Relaxed structures: Immm Li2PdO2(001) on Fd-3m Si(100)

5 cells of Li2PdO2(001) on 4 of Si(100), with [010] along [011]; the film is strained by +2.9% and +2.8% in the plane and −2.1% along its normal. The learned potential PET-MAD placed the film on the substrate, for up to three pairs of terminations. DFT then relaxed up to 6 Å on each side of the interface, with the rest of the substrate held and the rest of the film rigid, and the same atoms of each slab alone.

The interface (8 H, 50 Li, 50 O, 25 Pd and 68 Si atoms), relaxed in r2SCAN+rVV10:
201
Lattice="3.8403 0 0 0 15.3612 0 0 0 60.48" pbc="T T F"
H 1.923 1.659 7.508
H 1.923 5.5 7.508
H 1.923 9.34 7.508
H 1.923 13.18 7.508
H 1.915 3.691 8.658
H 1.915 7.531 8.658
H 1.915 11.371 8.658
H 1.915 15.211 8.658
Si 1.92 2.223 8.882
Si 1.92 6.063 8.882
Si 1.92 9.904 8.882
Si 1.92 13.744 8.882
Si 3.839 1.895 10.173
Si 3.839 5.736 10.173
Si 3.839 9.576 10.173
Si 3.839 13.416 10.173
Si 0 3.818 11.53
Si 0 7.658 11.53
Si 0 11.498 11.53
Si 0 15.339 11.53
Si 1.92 0.002 12.886
Si 1.92 3.842 12.886
Si 1.92 7.683 12.886
Si 1.92 11.523 12.886
Si 1.92 1.92 14.24
Si 1.92 5.76 14.24
Si 1.92 9.601 14.24
Si 1.92 13.441 14.24
Si 0 1.92 15.598
Si 0 5.76 15.598
Si 0 9.601 15.598
Si 0 13.441 15.598
Si 0 0 16.956
Si 0 3.84 16.956
Si 0 7.681 16.956
Si 0 11.521 16.956
Si 1.92 0 18.314
Si 1.92 3.84 18.314
Si 1.92 7.681 18.314
Si 1.92 11.521 18.314
Si 1.92 1.92 19.671
Si 1.92 5.76 19.671
Si 1.92 9.601 19.671
Si 1.92 13.441 19.671
Si 0 1.92 21.029
Si 0 5.76 21.029
Si 0 9.601 21.029
Si 0 13.441 21.029
Si 0 0 22.387
Si 0 3.84 22.387
Si 0 7.681 22.387
Si 0 11.521 22.387
Si 1.92 0 23.745
Si 1.92 3.84 23.745
Si 1.92 7.681 23.745
Si 1.92 11.521 23.745
Si 1.92 1.92 25.102
Si 1.92 5.76 25.102
Si 1.92 9.601 25.102
Si 1.92 13.441 25.102
Si 0 9.613 26.432
Si 3.839 1.921 26.469
Si 3.838 5.731 26.46
Si 0 13.459 26.477
Si 3.836 7.686 27.75
Si 0.015 11.512 27.807
Si 0.003 0.02 27.865
Si 3.837 3.825 27.862
Si 1.914 7.705 29.107
Si 1.938 11.476 29.192
Si 1.924 0.09 29.277
Si 1.915 3.78 29.265
Si 1.869 5.816 30.392
Si 1.899 13.418 30.421
Si 1.672 9.552 30.457
Si 1.957 1.95 30.817
Li 0.04 0.274 31.839
Li 0.054 3.591 31.97
O 1.957 0.74 32.132
O 1.975 3.167 32.131
O 1.871 6.154 32.051
O 1.724 9.456 32.104
O 1.888 13.128 32.059
Li 3.8 6.483 32.304
Li 3.834 12.611 32.6
Li 3.667 9.72 32.669
Pd 1.914 7.893 33.58
Pd 1.989 14.5 33.628
Pd 2.013 1.951 33.791
Pd 2 4.756 33.768
Pd 2.041 11.173 34.403
O 2.041 6.451 35.021
O 2.06 9.277 35.016
O 2.062 13.068 34.965
O 2.049 0.47 35.174
O 2.055 3.324 35.281
Li 0.119 6.438 35.538
Li 0.126 0.425 35.616
Li 0.129 3.392 35.648
Li 0.133 9.497 35.578
Li 0.129 12.752 35.569
Li 2.053 7.941 36.418
Li 2.047 4.937 36.483
Li 2.053 14.274 36.475
Li 2.05 1.904 36.593
O 0.128 4.962 36.941
O 0.132 8.018 36.945
Li 2.062 11.042 36.871
O 0.133 14.184 36.949
O 0.13 1.876 36.971
O 0.141 11.104 36.952
Pd 0.134 0.347 38.312
Pd 0.134 3.42 38.312
Pd 0.134 6.492 38.312
Pd 0.134 9.564 38.312
Pd 0.134 12.636 38.312
O 0.133 1.886 39.673
O 0.133 4.958 39.673
O 0.133 8.03 39.673
O 0.133 11.102 39.673
O 0.133 14.175 39.673
Li 2.052 1.883 40.099
Li 2.052 4.955 40.099
Li 2.052 8.028 40.099
Li 2.052 11.1 40.099
Li 2.052 14.172 40.099
Li 0.131 0.348 41.009
Li 0.131 3.421 41.009
Li 0.131 6.493 41.009
Li 0.131 9.565 41.009
Li 0.131 12.637 41.009
O 2.052 0.346 41.436
O 2.052 3.418 41.436
O 2.052 6.491 41.436
O 2.052 9.563 41.436
O 2.052 12.635 41.436
Pd 2.054 1.884 42.795
Pd 2.054 4.956 42.795
Pd 2.054 8.028 42.795
Pd 2.054 11.1 42.795
Pd 2.054 14.172 42.795
O 2.053 0.349 44.156
O 2.053 3.422 44.156
O 2.053 6.494 44.156
O 2.053 9.566 44.156
O 2.053 12.639 44.156
Li 0.132 0.347 44.582
Li 0.132 3.419 44.582
Li 0.132 6.492 44.582
Li 0.132 9.564 44.582
Li 0.132 12.636 44.582
Li 2.052 1.884 45.492
Li 2.052 4.957 45.492
Li 2.052 8.029 45.492
Li 2.052 11.101 45.492
Li 2.052 14.173 45.492
O 0.132 1.882 45.919
O 0.132 4.955 45.919
O 0.132 8.027 45.919
O 0.132 11.099 45.919
O 0.132 14.171 45.919
Pd 0.134 0.347 47.278
Pd 0.134 3.42 47.278
Pd 0.134 6.492 47.278
Pd 0.134 9.564 47.278
Pd 0.134 12.636 47.278
O 0.132 1.884 48.634
O 0.132 4.956 48.634
O 0.132 8.028 48.634
O 0.132 11.1 48.634
O 0.132 14.172 48.634
Li 2.051 1.883 49.063
Li 2.051 4.955 49.063
Li 2.051 8.027 49.063
Li 2.051 11.1 49.063
Li 2.051 14.172 49.063
Li 0.13 0.345 49.951
Li 0.13 3.417 49.951
Li 0.13 6.489 49.951
Li 0.13 9.561 49.951
Li 0.13 12.634 49.951
O 2.053 0.348 50.395
O 2.053 3.42 50.395
O 2.053 6.492 50.395
O 2.053 9.565 50.395
O 2.053 12.637 50.395
Pd 2.056 1.883 51.767
Pd 2.056 4.955 51.767
Pd 2.056 8.028 51.767
Pd 2.056 11.1 51.767
Pd 2.056 14.172 51.767
O 2.06 0.348 53.09
O 2.06 3.42 53.09
O 2.06 6.492 53.09
O 2.06 9.565 53.09
O 2.06 12.637 53.09
Li 0.139 0.341 53.192
Li 0.139 3.413 53.192
Li 0.139 6.485 53.192
Li 0.139 9.557 53.192
Li 0.139 12.63 53.192

The strained slab of Immm Li2PdO2(001) alone (50 Li, 50 O and 25 Pd atoms), relaxed in r2SCAN+rVV10:
125
Lattice="3.8403 0 0 0 15.3612 0 0 0 34.56" pbc="T T F"
Li 0.121 0.354 6.852
Li 0.12 3.426 6.851
Li 0.121 6.498 6.851
Li 0.121 9.571 6.851
Li 0.121 12.643 6.852
O 2.041 0.357 6.977
O 2.04 3.429 6.978
O 2.041 6.502 6.977
O 2.041 9.574 6.978
O 2.041 12.646 6.978
Pd 2.042 1.893 8.309
Pd 2.042 4.965 8.309
Pd 2.042 8.037 8.309
Pd 2.042 11.11 8.31
Pd 2.042 14.182 8.31
O 2.044 0.357 9.68
O 2.044 3.429 9.68
O 2.044 6.501 9.68
O 2.044 9.574 9.68
O 2.044 12.646 9.68
Li 0.124 0.357 10.124
Li 0.124 3.429 10.124
Li 0.124 6.501 10.124
Li 0.124 9.573 10.124
Li 0.124 12.646 10.124
Li 2.044 1.894 11.007
Li 2.044 4.966 11.006
Li 2.044 8.039 11.006
Li 2.044 11.111 11.007
Li 2.044 14.183 11.007
O 0.124 1.894 11.441
O 0.124 4.966 11.44
O 0.124 8.038 11.44
O 0.124 11.111 11.44
O 0.124 14.183 11.44
Pd 0.125 0.358 12.796
Pd 0.125 3.43 12.796
Pd 0.125 6.502 12.796
Pd 0.125 9.574 12.796
Pd 0.125 12.647 12.796
O 0.124 1.896 14.156
O 0.124 4.968 14.156
O 0.124 8.04 14.156
O 0.124 11.113 14.156
O 0.124 14.185 14.156
Li 2.043 1.893 14.583
Li 2.043 4.966 14.583
Li 2.043 8.038 14.583
Li 2.043 11.11 14.583
Li 2.043 14.182 14.583
Li 0.123 0.358 15.493
Li 0.123 3.431 15.493
Li 0.123 6.503 15.493
Li 0.123 9.575 15.493
Li 0.123 12.647 15.493
O 2.043 0.356 15.92
O 2.043 3.429 15.92
O 2.043 6.501 15.92
O 2.043 9.573 15.92
O 2.043 12.645 15.92
Pd 2.045 1.894 17.279
Pd 2.045 4.966 17.279
Pd 2.045 8.038 17.279
Pd 2.045 11.111 17.279
Pd 2.045 14.183 17.279
O 2.045 0.36 18.64
O 2.045 3.432 18.64
O 2.045 6.504 18.64
O 2.045 9.576 18.64
O 2.045 12.649 18.64
Li 0.123 0.357 19.066
Li 0.123 3.43 19.066
Li 0.123 6.502 19.066
Li 0.123 9.574 19.066
Li 0.123 12.646 19.066
Li 2.043 1.895 19.976
Li 2.043 4.967 19.976
Li 2.043 8.039 19.976
Li 2.043 11.111 19.976
Li 2.043 14.184 19.976
O 0.123 1.893 20.403
O 0.123 4.965 20.403
O 0.123 8.037 20.403
O 0.123 11.109 20.403
O 0.123 14.181 20.403
Pd 0.125 0.358 21.762
Pd 0.125 3.43 21.762
Pd 0.125 6.502 21.762
Pd 0.125 9.574 21.762
Pd 0.125 12.647 21.762
O 0.123 1.894 23.117
O 0.123 4.966 23.117
O 0.123 8.038 23.117
O 0.123 11.111 23.117
O 0.123 14.183 23.117
Li 2.042 1.893 23.547
Li 2.042 4.965 23.547
Li 2.042 8.038 23.547
Li 2.042 11.11 23.547
Li 2.042 14.182 23.547
Li 0.122 0.355 24.435
Li 0.122 3.427 24.435
Li 0.122 6.499 24.435
Li 0.122 9.572 24.435
Li 0.122 12.644 24.435
O 2.044 0.358 24.879
O 2.044 3.43 24.879
O 2.044 6.502 24.879
O 2.044 9.575 24.879
O 2.044 12.647 24.879
Pd 2.047 1.893 26.251
Pd 2.047 4.965 26.251
Pd 2.047 8.038 26.251
Pd 2.047 11.11 26.251
Pd 2.047 14.182 26.251
O 2.052 0.358 27.574
O 2.052 3.43 27.574
O 2.052 6.503 27.574
O 2.052 9.575 27.574
O 2.052 12.647 27.574
Li 0.131 0.351 27.676
Li 0.131 3.423 27.676
Li 0.131 6.495 27.676
Li 0.131 9.568 27.676
Li 0.131 12.64 27.676
